Crystal record: MgBe2HgTe4 (P-42m)

This crystal was modelled from Be3ZnTe4 (P-43m; itself a constructed crystal) by replacing Zn by Hg, then replacing 33.3% of the Be by Mg in an ordered pattern.

We optimised the atoms and lattice with plane-wave r2SCAN in our DFT code, keeping the symmetry. For comparison we relaxed it with the hybrid HSE06 (our DFT code), PBEsol (our DFT code) and the machine-learned potential MACE-MPA-0.

Computing times, on virtual CPUs of a shared AMD EPYC server
Method | k-points | One run
r2SCAN (our DFT code) | 4×4×4 | 56 s on 1 CPU
PBEsol (our DFT code) | 4×4×4 | 24 s on 1 CPU
SCAN+rVV10 (VASP) | 4×4×4 | not given
r2SCAN+D3(BJ) (VASP) | 4×4×4 | not given
DD-RSH-CAM (VASP) | 2×2×2 | not given
HSE06 (our DFT code) | 3×3×3 | 74 s on 1 CPU
MACE-MPA-0 | n/a | under 1 s on 1 CPU
One run is the wall time to compute the 8-atom cell from scratch, at fixed geometry with those k-points, plus any analysis of its bands, orbitals and charges, which differs between methods. One run of DD-RSH-CAM (VASP) leaves out the run for its permittivity. Semilocal runs correct the energies, forces and stresses of HSE06 (our DFT code) for a coarse k-mesh, and a single run's time leaves them out.

Spin-orbit coupling is left out of the properties listed below, though the crystal holds Hg and Te. The HSE06 k-mesh is coarse, which can put its gap about 0.05 eV off.

Property | r2SCAN | HSE06 | PBEsol | MACE-MPA-0
Band gap (eV) | 1.17 | 1.60 | 0.82 | n/a
Formation energy (eV/atom) | −0.487 | −0.518 | −0.363 | −0.395
Volume per atom (Å³) | 28.17 | 27.92 | 27.45 | 28.70
Bulk modulus (GPa) | n/a | 48 | 48 | 49
Harmonic-mean hole mass (m_e) | 0.26 | 0.27 | 0.22 | n/a
Shear modulus (GPa) | n/a | 24 | 21 | 21
Debye temperature from elasticity (K) | n/a | 225 | 214 | 213

In r2SCAN the gap is direct; the valence edge is mainly Te p; the conduction edge is mainly Hg s and Te p.

At 0 K, r2SCAN finds no imaginary vibration at the zone centre.

Tetragonal, P-42m (No. 111), with a = 5.983 Å, c = 6.297 Å
Mg 1d (1/2, 1/2, 0)
Be 2f (0, 1/2, 1/2)
Hg 1a (0, 0, 0)
Te 4n (0.254, 0.254, 0.711)

Mg has 4 Te at 2.76 Å; Be has 4 Te at 2.50 Å; Hg has 4 Te at 2.82 Å.